Relaxed structures: Fm-3m CaO(100) on Pnma Ca2GeO4(100)

6 cells of CaO(100) on 2 of Ca2GeO4(100), with [011] along [010]; the film is strained by +3.0% and −0.1% in the plane and −0.5% along its normal. The learned potential PET-MAD placed the film on the substrate, for up to three pairs of terminations. DFT then relaxed up to 6 Å on each side of the interface, with the rest of the substrate held and the rest of the film rigid, and the same atoms of each slab alone.

The strained slab of Fm-3m CaO(100) alone (48 Ca and 48 O atoms), relaxed in r2SCAN+rVV10:
96
Lattice="0 6.7692 0 -10.4742 0 0 0 0 30.24" pbc="T T F"
Ca -9.87 3.382 6.832
Ca -6.378 3.382 6.832
Ca -2.887 3.382 6.832
Ca -9.87 6.767 6.832
Ca -6.378 6.767 6.832
Ca -2.887 6.767 6.832
O -8.124 1.69 6.85
O -4.633 1.69 6.85
O -1.142 1.69 6.85
O -8.124 5.075 6.85
O -4.633 5.075 6.85
O -1.142 5.075 6.85
Ca -8.124 1.69 9.171
Ca -4.633 1.69 9.171
Ca -1.141 1.69 9.171
O -9.87 3.383 9.161
O -6.379 3.383 9.161
O -2.887 3.383 9.161
Ca -8.124 5.075 9.171
Ca -4.633 5.075 9.171
Ca -1.141 5.075 9.171
O -9.87 6.768 9.161
O -6.379 6.768 9.161
O -2.887 6.768 9.161
O -8.124 1.691 11.543
O -4.633 1.691 11.543
O -1.141 1.691 11.543
Ca -9.87 3.384 11.543
Ca -6.378 3.384 11.543
Ca -2.887 3.384 11.543
O -8.124 5.076 11.543
O -4.633 5.076 11.543
O -1.141 5.076 11.543
Ca -9.87 6.768 11.543
Ca -6.378 6.768 11.543
Ca -2.887 6.768 11.543
Ca -8.124 1.691 13.928
Ca -4.633 1.691 13.928
Ca -1.141 1.691 13.928
O -9.87 3.384 13.928
O -6.378 3.384 13.928
O -2.887 3.384 13.928
Ca -8.124 5.076 13.928
Ca -4.633 5.076 13.928
Ca -1.141 5.076 13.928
O -9.87 6.768 13.928
O -6.378 6.768 13.928
O -2.887 6.768 13.928
O -8.124 1.691 16.313
O -4.633 1.691 16.313
O -1.141 1.691 16.313
Ca -9.87 3.384 16.313
Ca -6.378 3.384 16.313
Ca -2.887 3.384 16.313
O -8.124 5.076 16.313
O -4.633 5.076 16.313
O -1.141 5.076 16.313
Ca -9.87 6.768 16.313
Ca -6.378 6.768 16.313
Ca -2.887 6.768 16.313
Ca -8.124 1.691 18.699
Ca -4.633 1.691 18.699
Ca -1.141 1.691 18.699
O -9.87 3.384 18.699
O -6.378 3.384 18.699
O -2.887 3.384 18.699
Ca -8.124 5.076 18.699
Ca -4.633 5.076 18.699
Ca -1.141 5.076 18.699
O -9.87 6.768 18.699
O -6.378 6.768 18.699
O -2.887 6.768 18.699
O -8.126 1.691 21.067
O -4.635 1.691 21.067
O -1.143 1.691 21.067
Ca -9.869 3.383 21.075
Ca -6.377 3.383 21.075
Ca -2.886 3.383 21.075
O -8.126 5.075 21.067
O -4.635 5.075 21.067
O -1.143 5.075 21.067
Ca -9.869 6.768 21.075
Ca -6.377 6.768 21.075
Ca -2.886 6.768 21.075
Ca -8.124 1.689 23.419
Ca -4.632 1.689 23.419
Ca -1.141 1.689 23.419
O -9.871 3.381 23.392
O -6.379 3.381 23.392
O -2.888 3.381 23.392
Ca -8.124 5.073 23.419
Ca -4.632 5.073 23.419
Ca -1.141 5.073 23.419
O -9.871 6.765 23.392
O -6.379 6.765 23.392
O -2.888 6.765 23.392
